Relaxed structures from a DFT study of these cases:
- HfCl4 adsorbed on a full inhibitor layer of acetic acid (bound by AcOH → C2H3O* + O* + ½ H2; 3.9 per nm²) on bare Mo(110)
- the reaction HfCl4 → HfCl3* + Cl* at a full inhibitor layer of acetic acid (bound by AcOH → C2H3O* + O* + ½ H2; 3.9 per nm²) on bare Mo(110)
- HfCl4 adsorbed on a full inhibitor layer of acetic acid (bound by AcOH → C2H3O* + O* + ½ H2; 3.9 per nm²), less one molecule per cell, on bare Mo(110)
- the reaction HfCl4 → HfCl3* + Cl* at a full inhibitor layer of acetic acid (bound by AcOH → C2H3O* + O* + ½ H2; 3.9 per nm²), less one molecule per cell, on bare Mo(110)

They can include metastable forms and reference structures, such as a clean host or a free molecule. Learned potentials proposed many of the starting structures, and made any amorphous part.

A slab (C12Cl4H18HfMo88O12), relaxed in r2SCAN+rVV10 with the first 44 atoms held:
135
Lattice="12.9631 0 0 -6.1003 11.8623 0 0 0 27.5" pbc="T T F"
Mo 6.482 0 6
Mo 9.15 0.539 6
Mo 11.819 1.078 6
Mo 1.525 1.618 6
Mo 4.194 2.157 6
Mo 6.863 2.696 6
Mo 9.532 3.235 6
Mo -0.762 3.774 6
Mo 1.906 4.314 6
Mo 4.575 4.853 6
Mo 7.244 5.392 6
Mo -3.05 5.931 6
Mo -0.381 6.47 6
Mo 2.288 7.01 6
Mo 4.957 7.549 6
Mo 7.625 8.088 6
Mo -2.669 8.627 6
Mo 0 9.166 6
Mo 2.669 9.706 6
Mo 5.338 10.245 6
Mo -4.957 10.784 6
Mo -2.288 11.323 6
Mo 0 0 8.223
Mo 2.669 0.539 8.223
Mo 5.338 1.078 8.223
Mo 8.007 1.618 8.223
Mo 10.676 2.157 8.223
Mo 0.381 2.696 8.223
Mo 3.05 3.235 8.223
Mo 5.719 3.774 8.223
Mo 8.388 4.314 8.223
Mo -1.906 4.853 8.223
Mo 0.763 5.392 8.223
Mo 3.431 5.931 8.223
Mo 6.1 6.47 8.223
Mo 8.769 7.01 8.223
Mo -1.525 7.549 8.223
Mo 1.144 8.088 8.223
Mo 3.813 8.627 8.223
Mo 6.482 9.166 8.223
Mo -3.813 9.706 8.223
Mo -1.144 10.245 8.223
Mo 1.525 10.784 8.223
Mo 4.194 11.323 8.223
Mo 4.211 2.162 10.443
Mo 6.88 2.714 10.424
Mo 4.587 4.838 10.431
Mo 7.267 5.423 10.442
Mo 9.898 5.928 10.436
Mo 2.314 7.016 10.423
Mo 0.009 9.166 10.402
Mo 0.365 11.838 10.434
Mo 9.146 0.563 10.476
Mo 11.839 1.083 10.483
Mo 1.557 1.638 10.489
Mo 9.526 3.261 10.499
Mo -0.745 3.773 10.472
Mo 1.903 4.312 10.473
Mo -0.374 6.484 10.474
Mo 4.972 7.558 10.483
Mo 7.62 8.102 10.458
Mo -2.655 8.639 10.514
Mo 2.668 9.725 10.458
Mo 5.326 10.268 10.456
Mo -4.938 10.782 10.452
Mo -2.308 11.328 10.49
Mo 0.02 0.143 12.575
Mo 5.427 1.127 12.56
Mo 5.749 3.851 12.588
Mo 0.796 5.459 12.566
Mo 3.403 5.944 12.575
Mo -1.537 7.568 12.632
Mo 3.865 8.665 12.609
Mo 1.444 10.735 12.639
Mo 2.743 0.566 12.667
Mo 7.996 1.567 12.657
Mo 10.701 2.22 12.683
Mo 8.431 4.243 12.665
Mo -1.817 4.934 12.676
Mo 6.026 6.468 12.659
Mo 8.812 7.058 12.717
Mo 1.198 8.127 12.653
Mo 6.529 9.267 12.669
Mo -3.987 9.792 12.734
Mo 4.175 11.284 12.739
Mo 0.31 2.808 12.76
Mo 3.068 3.324 12.808
Mo -1.221 10.308 12.796
O 8.677 0.025 13.842
O 4.961 9.8 13.849
O 9.112 2.735 13.867
O -0.274 4.392 13.9
O 1.9 6.609 13.96
O 4.423 7.037 13.956
O 11.469 0.615 14.097
O 3.888 1.785 14.084
C 5.056 2.582 14.143
O 9.477 5.457 14.13
O 7.137 7.569 14.087
O -0.371 8.618 14.112
C -2.499 6.447 14.232
C -0.538 1.594 14.27
C 8.067 8.588 14.287
C 0.504 9.692 14.262
O -3.697 11.151 14.34
C -2.356 10.993 14.431
Cl 2.593 4.083 15.171
C 5.648 2.665 15.518
H 6.433 3.422 15.543
C -0.21 1.794 15.713
C -2.086 6.615 15.66
Hf 3.232 6.636 15.695
C 0.844 9.934 15.693
H 6.102 1.71 15.801
H 0.549 2.562 15.847
H -1.523 7.532 15.815
C 8.246 8.82 15.757
H 1.26 10.933 15.833
C -1.922 11.393 15.811
H -1.433 5.78 15.938
H -0.878 11.678 15.861
H -3.724 9.193 15.992
H 1.605 9.231 16.025
H 0.146 0.851 16.144
H 7.512 9.559 16.097
H 3.551 0.352 16.162
H 11.847 2.091 16.252
H 4.889 2.931 16.255
H -2.962 6.593 16.312
H 8.059 7.893 16.302
H -0.021 9.782 16.335
Cl 3.89 8.776 16.464
H -2.073 10.546 16.489
Cl 5.003 5.617 16.878
Cl 1.326 6.582 17.113

A slab (C12Cl4H18HfMo88O12), relaxed in r2SCAN+rVV10 with the first 44 atoms held:
135
Lattice="12.9631 0 0 -6.1003 11.8623 0 0 0 27.5" pbc="T T F"
Mo 6.482 0 6
Mo 9.15 0.539 6
Mo 11.819 1.078 6
Mo 1.525 1.618 6
Mo 4.194 2.157 6
Mo 6.863 2.696 6
Mo 9.532 3.235 6
Mo -0.762 3.774 6
Mo 1.906 4.314 6
Mo 4.575 4.853 6
Mo 7.244 5.392 6
Mo -3.05 5.931 6
Mo -0.381 6.47 6
Mo 2.288 7.01 6
Mo 4.957 7.549 6
Mo 7.625 8.088 6
Mo -2.669 8.627 6
Mo 0 9.166 6
Mo 2.669 9.706 6
Mo 5.338 10.245 6
Mo -4.957 10.784 6
Mo -2.288 11.323 6
Mo 0 0 8.223
Mo 2.669 0.539 8.223
Mo 5.338 1.078 8.223
Mo 8.007 1.618 8.223
Mo 10.676 2.157 8.223
Mo 0.381 2.696 8.223
Mo 3.05 3.235 8.223
Mo 5.719 3.774 8.223
Mo 8.388 4.314 8.223
Mo -1.906 4.853 8.223
Mo 0.763 5.392 8.223
Mo 3.431 5.931 8.223
Mo 6.1 6.47 8.223
Mo 8.769 7.01 8.223
Mo -1.525 7.549 8.223
Mo 1.144 8.088 8.223
Mo 3.813 8.627 8.223
Mo 6.482 9.166 8.223
Mo -3.813 9.706 8.223
Mo -1.144 10.245 8.223
Mo 1.525 10.784 8.223
Mo 4.194 11.323 8.223
Mo -0.759 3.749 10.444
Mo 1.906 4.324 10.431
Mo 9.917 5.913 10.409
Mo 2.322 7.012 10.423
Mo 0.019 9.164 10.393
Mo 2.672 9.726 10.446
Mo -4.921 10.782 10.442
Mo 0.367 11.852 10.427
Mo 9.145 0.555 10.481
Mo 11.828 1.061 10.467
Mo 1.529 1.626 10.451
Mo 4.185 2.173 10.466
Mo 6.868 2.719 10.475
Mo 9.53 3.234 10.482
Mo 4.625 4.88 10.454
Mo 7.273 5.41 10.505
Mo -0.369 6.476 10.456
Mo 4.977 7.566 10.492
Mo 7.624 8.094 10.489
Mo -2.65 8.637 10.49
Mo 5.334 10.254 10.454
Mo -2.298 11.342 10.489
Mo 0.795 5.431 12.534
Mo -0.009 0.101 12.574
Mo 3.104 3.306 12.607
Mo 5.644 3.764 12.642
Mo -1.836 4.933 12.632
Mo -1.514 7.609 12.64
Mo 1.209 8.109 12.63
Mo 3.853 8.653 12.578
Mo 1.449 10.74 12.616
Mo 2.65 0.613 12.696
Mo 5.378 1.144 12.702
Mo 7.941 1.556 12.693
Mo 10.643 2.215 12.674
Mo 0.262 2.789 12.69
Mo 8.475 4.313 12.742
Mo 3.397 5.935 12.671
Mo 8.932 7.054 12.74
Mo 6.586 9.253 12.704
Mo -3.963 9.79 12.673
Mo -1.157 10.323 12.742
Mo 4.188 11.29 12.731
Mo 6.105 6.508 12.793
O 8.672 0.003 13.846
O 1.828 6.556 13.824
O 9.104 2.711 13.884
O -0.252 4.361 13.861
O 4.442 7.119 13.981
O 4.824 9.714 14.002
O 11.466 0.607 14.11
O -0.359 8.653 14.135
C -0.525 1.574 14.228
O 3.111 2.055 14.233
O 9.626 5.47 14.192
C 0.523 9.717 14.241
C 4.502 2.341 14.272
C -2.332 6.433 14.254
C 8.139 8.289 14.275
O -3.599 11.09 14.3
O 6.744 7.952 14.35
C -2.235 11.14 14.353
Cl 6.777 4.823 14.543
C -0.098 1.794 15.642
C -4.293 8.641 15.631
H -3.233 8.877 15.571
C 0.905 10.037 15.648
H 0.726 2.506 15.693
C 4.846 2.788 15.674
C -1.79 6.494 15.651
Hf 5.003 8.278 15.706
H -1.166 5.608 15.808
H -1.174 7.374 15.815
H 1.155 11.092 15.752
C -1.843 11.479 15.76
H 5.259 0.02 15.853
H 5.913 2.712 15.874
H 4.53 3.818 15.867
H 1.794 9.469 15.92
H 0.212 0.842 16.086
H -4.821 9.498 16.061
H 3.525 0.314 16.171
H -0.941 2.181 16.225
H 8.533 7.794 16.307
H 4.31 2.156 16.383
H -2.609 6.464 16.372
H 0.12 9.758 16.351
H -1.911 10.564 16.36
Cl 2.964 7.608 16.657
Cl 5.459 10.27 16.897
Cl 6.192 6.804 17.128

A slab (C12Cl4H18HfMo88O12), relaxed in r2SCAN+rVV10 with the first 44 atoms held:
135
Lattice="12.9631 0 0 -6.1003 11.8623 0 0 0 27.5" pbc="T T F"
Mo 6.482 0 6
Mo 9.15 0.539 6
Mo 11.819 1.078 6
Mo 1.525 1.618 6
Mo 4.194 2.157 6
Mo 6.863 2.696 6
Mo 9.532 3.235 6
Mo -0.762 3.774 6
Mo 1.906 4.314 6
Mo 4.575 4.853 6
Mo 7.244 5.392 6
Mo -3.05 5.931 6
Mo -0.381 6.47 6
Mo 2.288 7.01 6
Mo 4.957 7.549 6
Mo 7.625 8.088 6
Mo -2.669 8.627 6
Mo 0 9.166 6
Mo 2.669 9.706 6
Mo 5.338 10.245 6
Mo -4.957 10.784 6
Mo -2.288 11.323 6
Mo 0 0 8.223
Mo 2.669 0.539 8.223
Mo 5.338 1.078 8.223
Mo 8.007 1.618 8.223
Mo 10.676 2.157 8.223
Mo 0.381 2.696 8.223
Mo 3.05 3.235 8.223
Mo 5.719 3.774 8.223
Mo 8.388 4.314 8.223
Mo -1.906 4.853 8.223
Mo 0.763 5.392 8.223
Mo 3.431 5.931 8.223
Mo 6.1 6.47 8.223
Mo 8.769 7.01 8.223
Mo -1.525 7.549 8.223
Mo 1.144 8.088 8.223
Mo 3.813 8.627 8.223
Mo 6.482 9.166 8.223
Mo -3.813 9.706 8.223
Mo -1.144 10.245 8.223
Mo 1.525 10.784 8.223
Mo 4.194 11.323 8.223
Mo 4.215 2.159 10.439
Mo 6.876 2.711 10.43
Mo 4.595 4.838 10.442
Mo 7.262 5.425 10.443
Mo 9.905 5.938 10.437
Mo 2.32 7.01 10.425
Mo 0.011 9.156 10.399
Mo 5.317 10.268 10.437
Mo 0.376 11.832 10.422
Mo 9.146 0.567 10.472
Mo 11.833 1.087 10.477
Mo 1.556 1.646 10.479
Mo 9.521 3.265 10.497
Mo -0.747 3.777 10.468
Mo 1.905 4.31 10.48
Mo -0.374 6.485 10.478
Mo 4.976 7.555 10.49
Mo 7.629 8.113 10.459
Mo -2.656 8.65 10.525
Mo 2.675 9.719 10.455
Mo -4.951 10.787 10.456
Mo -2.312 11.321 10.49
Mo 5.407 1.086 12.547
Mo 0.012 0.163 12.566
Mo 2.706 0.599 12.616
Mo 5.746 3.84 12.605
Mo 0.793 5.461 12.563
Mo 3.415 5.938 12.581
Mo 3.865 8.665 12.607
Mo 6.52 9.26 12.644
Mo 1.475 10.751 12.616
Mo 8.002 1.57 12.659
Mo 10.704 2.216 12.673
Mo 8.422 4.25 12.666
Mo -1.811 4.939 12.682
Mo 6.047 6.468 12.69
Mo 8.801 7.036 12.68
Mo -1.549 7.581 12.664
Mo 1.178 8.141 12.663
Mo 4.191 11.297 12.728
Mo 0.3 2.802 12.763
Mo 3.085 3.322 12.804
Mo -3.914 9.798 12.81
Mo -1.171 10.268 12.768
O 8.698 0.035 13.838
O 4.952 9.798 13.841
O 9.109 2.745 13.864
O -0.27 4.391 13.901
O 1.898 6.594 13.954
O 4.426 7.048 13.956
O 11.49 0.582 14.129
O 3.95 1.681 14.061
O 9.452 5.496 14.108
O 7.288 7.589 14.059
C 5.055 2.555 14.151
C -2.488 6.447 14.241
O -0.308 8.652 14.16
C -0.589 1.621 14.283
C 7.843 8.874 14.333
C 0.558 9.746 14.264
O -3.578 11.283 14.341
C -2.439 10.579 14.466
Cl 2.583 4.027 15.154
C 5.626 2.554 15.535
H 6.529 3.164 15.585
C -0.3 1.885 15.726
C -2.099 6.573 15.679
Hf 3.182 6.622 15.683
C 7.503 9.249 15.739
C 0.887 10.148 15.666
H 1.882 10.583 15.7
H 5.882 1.527 15.822
H -1.212 7.189 15.803
H 0.328 2.763 15.855
H 6.431 9.098 15.905
C -2.231 10.17 15.892
H -5.213 10.291 15.934
H -1.498 9.383 16.012
H 0.189 10.912 16.014
H -1.881 5.579 16.08
H 0.201 1.016 16.166
H 4.901 2.946 16.25
H 11.717 2.032 16.257
H -2.927 6.998 16.257
H 0.846 9.295 16.348
H -3.176 9.857 16.33
Cl 3.701 8.791 16.44
H 8.031 8.609 16.455
H -1.901 11.051 16.454
Cl 5.017 5.639 16.799
Cl 1.298 6.472 17.124

A slab (C12H18Mo88O12), relaxed in r2SCAN+rVV10 with the first 44 atoms held:
130
Lattice="12.9631 0 0 -6.1003 11.8623 0 0 0 25" pbc="T T F"
Mo 6.482 0 6
Mo 9.15 0.539 6
Mo 11.819 1.078 6
Mo 1.525 1.618 6
Mo 4.194 2.157 6
Mo 6.863 2.696 6
Mo 9.532 3.235 6
Mo -0.762 3.774 6
Mo 1.906 4.314 6
Mo 4.575 4.853 6
Mo 7.244 5.392 6
Mo -3.05 5.931 6
Mo -0.381 6.47 6
Mo 2.288 7.01 6
Mo 4.957 7.549 6
Mo 7.625 8.088 6
Mo -2.669 8.627 6
Mo 0 9.166 6
Mo 2.669 9.706 6
Mo 5.338 10.245 6
Mo -4.957 10.784 6
Mo -2.288 11.323 6
Mo 0 0 8.223
Mo 2.669 0.539 8.223
Mo 5.338 1.078 8.223
Mo 8.007 1.618 8.223
Mo 10.676 2.157 8.223
Mo 0.381 2.696 8.223
Mo 3.05 3.235 8.223
Mo 5.719 3.774 8.223
Mo 8.388 4.314 8.223
Mo -1.906 4.853 8.223
Mo 0.763 5.392 8.223
Mo 3.431 5.931 8.223
Mo 6.1 6.47 8.223
Mo 8.769 7.01 8.223
Mo -1.525 7.549 8.223
Mo 1.144 8.088 8.223
Mo 3.813 8.627 8.223
Mo 6.482 9.166 8.223
Mo -3.813 9.706 8.223
Mo -1.144 10.245 8.223
Mo 1.525 10.784 8.223
Mo 4.194 11.323 8.223
Mo 1.538 1.623 10.445
Mo 6.868 2.717 10.442
Mo 1.894 4.315 10.441
Mo 4.601 4.862 10.427
Mo 7.264 5.419 10.448
Mo 9.91 5.932 10.44
Mo 2.32 7.006 10.423
Mo 0.017 9.165 10.401
Mo 5.317 10.264 10.445
Mo 9.145 0.565 10.477
Mo 11.827 1.078 10.469
Mo 4.195 2.177 10.456
Mo 9.523 3.254 10.506
Mo -0.754 3.762 10.461
Mo -0.381 6.48 10.466
Mo 4.983 7.558 10.495
Mo 7.64 8.11 10.461
Mo -2.647 8.652 10.522
Mo 2.68 9.719 10.454
Mo -4.943 10.78 10.456
Mo -2.299 11.332 10.506
Mo 0.37 11.852 10.466
Mo 0.014 0.149 12.554
Mo 2.706 0.587 12.624
Mo 5.401 1.127 12.635
Mo 3.105 3.273 12.583
Mo 5.768 3.816 12.616
Mo 0.793 5.435 12.554
Mo 3.403 5.919 12.644
Mo -1.541 7.589 12.649
Mo 1.194 8.1 12.616
Mo 3.878 8.648 12.629
Mo 1.483 10.746 12.638
Mo 7.991 1.569 12.691
Mo 10.707 2.197 12.688
Mo 0.305 2.804 12.728
Mo 8.442 4.238 12.674
Mo -1.8 4.925 12.68
Mo 6.065 6.462 12.675
Mo 8.81 7.035 12.68
Mo 6.533 9.27 12.665
Mo 4.201 11.303 12.743
Mo -3.883 9.792 12.816
Mo -1.15 10.286 12.789
O 1.851 6.563 13.833
O 4.512 7.098 13.822
O 8.71 0.026 13.862
O 9.13 2.737 13.885
O -0.244 4.372 13.915
O 4.948 9.789 13.876
O 3.742 1.811 14.13
O 9.456 5.506 14.118
O 7.313 7.595 14.073
O -0.288 8.633 14.148
O 11.511 0.589 14.167
C 4.758 2.754 14.168
C -2.458 6.433 14.225
C -0.504 1.577 14.254
C 7.868 8.883 14.333
C 0.695 9.616 14.258
O -3.556 11.281 14.363
C -2.39 10.622 14.475
C 5.111 3.136 15.576
H 5.891 3.901 15.587
H 2.192 10.261 15.634
C -0.071 1.827 15.665
H 0.735 2.56 15.704
C -2.047 6.561 15.66
C 7.562 9.266 15.747
C 1.234 9.742 15.652
H -1.14 7.153 15.758
H 6.496 9.113 15.941
H -5.152 10.31 15.923
C -2.104 10.267 15.904
H -1.416 9.434 15.996
H 0.272 0.892 16.12
H 5.48 2.26 16.121
H 4.229 3.528 16.091
H -1.865 5.563 16.07
H 1.369 8.745 16.083
H -0.919 2.205 16.246
H -2.849 7.027 16.242
H 0.559 10.311 16.297
H -3.031 10.036 16.429
H -1.663 11.142 16.395
H 8.123 8.64 16.451

A slab (C12Cl4H18HfMo88O12), relaxed in r2SCAN+rVV10 with the first 44 atoms held:
135
Lattice="12.9631 0 0 -6.1003 11.8623 0 0 0 27.5" pbc="T T F"
Mo 6.482 0 6
Mo 9.15 0.539 6
Mo 11.819 1.078 6
Mo 1.525 1.618 6
Mo 4.194 2.157 6
Mo 6.863 2.696 6
Mo 9.532 3.235 6
Mo -0.762 3.774 6
Mo 1.906 4.314 6
Mo 4.575 4.853 6
Mo 7.244 5.392 6
Mo -3.05 5.931 6
Mo -0.381 6.47 6
Mo 2.288 7.01 6
Mo 4.957 7.549 6
Mo 7.625 8.088 6
Mo -2.669 8.627 6
Mo 0 9.166 6
Mo 2.669 9.706 6
Mo 5.338 10.245 6
Mo -4.957 10.784 6
Mo -2.288 11.323 6
Mo 0 0 8.223
Mo 2.669 0.539 8.223
Mo 5.338 1.078 8.223
Mo 8.007 1.618 8.223
Mo 10.676 2.157 8.223
Mo 0.381 2.696 8.223
Mo 3.05 3.235 8.223
Mo 5.719 3.774 8.223
Mo 8.388 4.314 8.223
Mo -1.906 4.853 8.223
Mo 0.763 5.392 8.223
Mo 3.431 5.931 8.223
Mo 6.1 6.47 8.223
Mo 8.769 7.01 8.223
Mo -1.525 7.549 8.223
Mo 1.144 8.088 8.223
Mo 3.813 8.627 8.223
Mo 6.482 9.166 8.223
Mo -3.813 9.706 8.223
Mo -1.144 10.245 8.223
Mo 1.525 10.784 8.223
Mo 4.194 11.323 8.223
Mo -0.759 3.749 10.444
Mo 1.905 4.324 10.432
Mo 9.918 5.914 10.409
Mo 2.322 7.01 10.422
Mo 0.02 9.163 10.394
Mo 2.672 9.725 10.444
Mo -4.923 10.782 10.441
Mo 0.368 11.851 10.425
Mo 9.146 0.556 10.48
Mo 11.828 1.061 10.468
Mo 1.53 1.626 10.451
Mo 4.185 2.172 10.466
Mo 6.867 2.719 10.475
Mo 9.53 3.233 10.483
Mo 4.624 4.878 10.454
Mo 7.273 5.41 10.505
Mo -0.369 6.476 10.455
Mo 4.977 7.565 10.49
Mo 7.624 8.093 10.488
Mo -2.65 8.637 10.493
Mo 5.335 10.254 10.454
Mo -2.297 11.342 10.489
Mo 0.793 5.432 12.534
Mo -0.009 0.104 12.576
Mo 3.105 3.305 12.608
Mo 5.645 3.764 12.641
Mo -1.837 4.935 12.632
Mo -1.511 7.612 12.644
Mo 1.208 8.109 12.632
Mo 3.853 8.653 12.576
Mo 1.45 10.739 12.612
Mo 2.648 0.612 12.694
Mo 5.379 1.145 12.703
Mo 7.938 1.555 12.694
Mo 10.641 2.219 12.677
Mo 0.264 2.792 12.687
Mo 8.474 4.312 12.742
Mo 3.397 5.933 12.672
Mo 8.931 7.053 12.738
Mo 6.582 9.254 12.702
Mo -3.967 9.789 12.672
Mo -1.161 10.326 12.744
Mo 4.184 11.29 12.729
Mo 6.104 6.509 12.792
O 8.671 0.001 13.846
O 1.829 6.554 13.824
O 9.102 2.712 13.885
O -0.253 4.362 13.861
O 4.44 7.119 13.981
O 4.818 9.716 14.003
O 11.46 0.613 14.104
O -0.345 8.66 14.147
C -0.53 1.581 14.225
O 3.109 2.05 14.234
O 9.625 5.472 14.192
C 0.53 9.729 14.241
C 4.5 2.33 14.275
C -2.333 6.436 14.253
O 6.739 7.953 14.348
C 8.133 8.286 14.272
O -3.605 11.086 14.299
C -2.243 11.128 14.359
Cl 6.775 4.821 14.544
C -0.12 1.815 15.641
C -4.3 8.634 15.63
H -3.238 8.863 15.573
C 0.916 10.082 15.643
H 0.733 2.492 15.693
C 4.844 2.774 15.677
C -1.793 6.501 15.651
Hf 4.993 8.282 15.703
H 1.035 11.158 15.748
H -1.158 5.622 15.807
H -1.188 7.388 15.817
C -1.855 11.455 15.77
H 5.235 0.021 15.867
H 5.912 2.703 15.873
H 4.523 3.801 15.873
H 1.881 9.639 15.878
H 0.139 0.861 16.112
H -4.823 9.494 16.06
H 3.498 0.267 16.193
H -0.956 2.252 16.198
H 8.519 7.786 16.304
H 4.313 2.136 16.384
H -2.612 6.46 16.371
H 0.197 9.701 16.369
H -1.893 10.531 16.357
Cl 2.933 7.658 16.636
Cl 5.478 10.27 16.893
Cl 6.158 6.788 17.123

A slab (C10Cl4H15HfMo88O10), relaxed in r2SCAN+rVV10 with the first 44 atoms held:
128
Lattice="12.9631 0 0 -6.1003 11.8623 0 0 0 25" pbc="T T F"
Mo 6.482 0 6
Mo 9.15 0.539 6
Mo 11.819 1.078 6
Mo 1.525 1.618 6
Mo 4.194 2.157 6
Mo 6.863 2.696 6
Mo 9.532 3.235 6
Mo -0.762 3.774 6
Mo 1.906 4.314 6
Mo 4.575 4.853 6
Mo 7.244 5.392 6
Mo -3.05 5.931 6
Mo -0.381 6.47 6
Mo 2.288 7.01 6
Mo 4.957 7.549 6
Mo 7.625 8.088 6
Mo -2.669 8.627 6
Mo 0 9.166 6
Mo 2.669 9.706 6
Mo 5.338 10.245 6
Mo -4.957 10.784 6
Mo -2.288 11.323 6
Mo 0 0 8.223
Mo 2.669 0.539 8.223
Mo 5.338 1.078 8.223
Mo 8.007 1.618 8.223
Mo 10.676 2.157 8.223
Mo 0.381 2.696 8.223
Mo 3.05 3.235 8.223
Mo 5.719 3.774 8.223
Mo 8.388 4.314 8.223
Mo -1.906 4.853 8.223
Mo 0.763 5.392 8.223
Mo 3.431 5.931 8.223
Mo 6.1 6.47 8.223
Mo 8.769 7.01 8.223
Mo -1.525 7.549 8.223
Mo 1.144 8.088 8.223
Mo 3.813 8.627 8.223
Mo 6.482 9.166 8.223
Mo -3.813 9.706 8.223
Mo -1.144 10.245 8.223
Mo 1.525 10.784 8.223
Mo 4.194 11.323 8.223
Mo 1.88 4.319 10.429
Mo 4.607 4.848 10.443
Mo 9.906 5.919 10.415
Mo 0.022 9.158 10.383
Mo 5.331 10.258 10.427
Mo -4.914 10.782 10.449
Mo 0.38 11.818 10.426
Mo 9.148 0.547 10.494
Mo 11.834 1.064 10.469
Mo 1.532 1.624 10.461
Mo 4.175 2.161 10.459
Mo 6.856 2.714 10.46
Mo 9.522 3.252 10.511
Mo -0.747 3.758 10.455
Mo 7.268 5.407 10.468
Mo -0.379 6.471 10.468
Mo 2.323 7.014 10.452
Mo 4.975 7.543 10.497
Mo 7.609 8.103 10.488
Mo -2.651 8.636 10.484
Mo 2.679 9.698 10.478
Mo -2.299 11.337 10.482
Mo 12.933 0.049 12.568
Mo 5.371 1.093 12.625
Mo 3.075 3.287 12.607
Mo 5.727 3.804 12.612
Mo 0.772 5.429 12.577
Mo 3.361 5.866 12.616
Mo -1.55 7.592 12.602
Mo 6.592 9.206 12.646
Mo 1.493 10.765 12.568
Mo 2.648 0.599 12.73
Mo 7.916 1.586 12.686
Mo 10.613 2.25 12.652
Mo 0.226 2.761 12.713
Mo 8.372 4.323 12.716
Mo -1.841 4.89 12.66
Mo 8.873 6.998 12.726
Mo 1.106 8.071 12.659
Mo 3.905 8.765 12.657
Mo -3.911 9.765 12.682
Mo -1.16 10.234 12.725
Mo 4.189 11.31 12.69
Mo 6.037 6.474 12.751
O 8.692 0.065 13.788
O 9.064 2.769 13.862
O -0.268 4.351 13.903
O 4.392 7.035 13.907
C 4.576 2.357 14.116
O 1.811 6.522 14.06
O 11.491 0.473 14.166
C -0.571 1.508 14.234
O 9.537 5.427 14.21
C -2.439 6.412 14.192
O 6.662 7.89 14.244
C 8.014 8.254 14.232
O 3.215 2.058 14.28
O -3.567 11.089 14.334
C -2.203 11.086 14.334
Cl 0.554 9.625 14.572
H 5.919 3.804 15.055
C 5.208 2.995 15.321
Cl 3.9 9.544 15.344
C -1.84 6.65 15.543
Hf 3.012 7.297 15.48
C -0.11 1.762 15.636
H -1.208 7.542 15.552
C 8.428 8.627 15.628
H 0.699 2.492 15.661
H -3.487 8.91 15.683
C -1.692 11.459 15.7
H -0.638 11.728 15.705
H -1.209 5.797 15.81
H 5.799 2.268 15.887
H 4.446 3.437 15.964
H 7.818 9.458 15.997
H 3.812 0.422 16.096
H 0.238 0.826 16.085
H -0.946 2.142 16.232
H -2.619 6.761 16.3
H 8.251 7.768 16.284
H -1.826 10.601 16.371
Cl 4.356 5.935 16.824
Cl 1.344 7.639 17.131
